Relaxed structures: Fm-3m Pt(100) on Pm-3m KTaO3(100)

4 cells of Pt(100) on 2 of KTaO3(100), with [01-1] along [011]; the film is strained by +1.2% and +1.2% in the plane and −1.9% along its normal. The learned potential PET-MAD placed the film on the substrate, for up to three pairs of terminations. DFT then relaxed up to 6 Å on each side of the interface, with the rest of the substrate held and the rest of the film rigid, and the same atoms of each slab alone.

The interface (K10O30Pt24Ta10), relaxed in r2SCAN+rVV10:
74
Lattice="3.982 3.982 0 -3.982 3.982 0 0 0 46.08" pbc="T T F"
K 3.977 3.984 7.014
O -1.988 5.972 7.157
Ta -1.99 5.973 8.938
O -0.054 1.966 9.075
O -2.013 3.926 9.078
O 2.012 4.031 9.081
O 0.053 5.991 9.081
Ta -1.99 1.99 9.352
K -3.981 3.98 11.174
K 0 3.981 11.15
O -1.991 5.971 11.245
O 1.992 5.971 11.197
Ta -1.991 1.991 13.206
O 0 1.991 13.206
Ta 1.991 1.991 13.206
O -1.991 3.982 13.206
O 1.991 3.982 13.206
O 0 5.973 13.206
K 0 0 15.197
O -1.991 1.991 15.197
O 1.991 1.991 15.197
K 0 3.982 15.197
Ta -1.991 1.991 17.188
O 0 1.991 17.188
Ta 1.991 1.991 17.188
O -1.991 3.982 17.188
O 1.991 3.982 17.188
O 0 5.973 17.188
K 0 0 19.179
O -1.991 1.991 19.179
O 1.991 1.991 19.179
K 0 3.982 19.179
Ta -1.991 1.991 21.17
O 0 1.991 21.17
Ta 1.991 1.991 21.17
O -1.991 3.982 21.17
O 1.991 3.982 21.17
O 0 5.973 21.17
K -0.004 0.004 23.211
O -1.995 1.996 23.161
O 1.98 2.002 23.163
K -0.002 3.984 23.174
Ta 1.99 1.992 25.014
O 0.032 2.003 25.227
O 1.979 3.95 25.227
O -1.978 4.029 25.2
O -0.047 5.96 25.201
Ta -1.998 1.997 25.333
K 0.03 3.953 26.993
O 1.917 6.046 27.168
Pt -2.248 2.309 29.219
Pt -0.265 0.285 29.503
Pt 1.728 2.28 29.527
Pt -0.278 4.307 29.708
Pt -0.289 2.254 31.406
Pt -2.289 4.224 31.408
Pt 1.751 4.298 31.413
Pt -0.235 6.293 31.423
Pt -0.265 0.285 33.331
Pt 1.723 2.274 33.342
Pt -0.268 4.27 33.307
Pt -2.252 2.274 33.358
Pt -0.265 2.279 35.257
Pt -2.256 4.27 35.257
Pt 1.726 4.27 35.257
Pt -0.265 6.261 35.257
Pt -0.264 0.287 37.18
Pt -2.255 2.278 37.18
Pt 1.727 2.278 37.18
Pt -0.264 4.269 37.18
Pt -0.264 2.279 39.055
Pt -2.255 4.27 39.055
Pt 1.727 4.27 39.055
Pt -0.264 6.261 39.055

The strained slab of Fm-3m Pt(100) alone (Pt24), relaxed in r2SCAN+rVV10:
24
Lattice="3.982 3.982 0 -3.982 3.982 0 0 0 23.04" pbc="T T F"
Pt -0.315 0.344 6.765
Pt -2.305 2.335 6.765
Pt 1.676 2.336 6.765
Pt -0.315 4.326 6.765
Pt -0.315 2.335 8.647
Pt -2.306 4.326 8.646
Pt 1.676 4.326 8.647
Pt -0.315 6.317 8.646
Pt -0.315 0.344 10.559
Pt -2.306 2.335 10.559
Pt 1.676 2.335 10.559
Pt -0.315 4.326 10.559
Pt -0.314 2.335 12.48
Pt -2.305 4.326 12.48
Pt 1.677 4.326 12.48
Pt -0.314 6.317 12.48
Pt -0.313 0.343 14.402
Pt -2.304 2.334 14.402
Pt 1.678 2.334 14.402
Pt -0.313 4.325 14.402
Pt -0.313 2.335 16.277
Pt -2.304 4.326 16.277
Pt 1.678 4.326 16.277
Pt -0.313 6.317 16.277
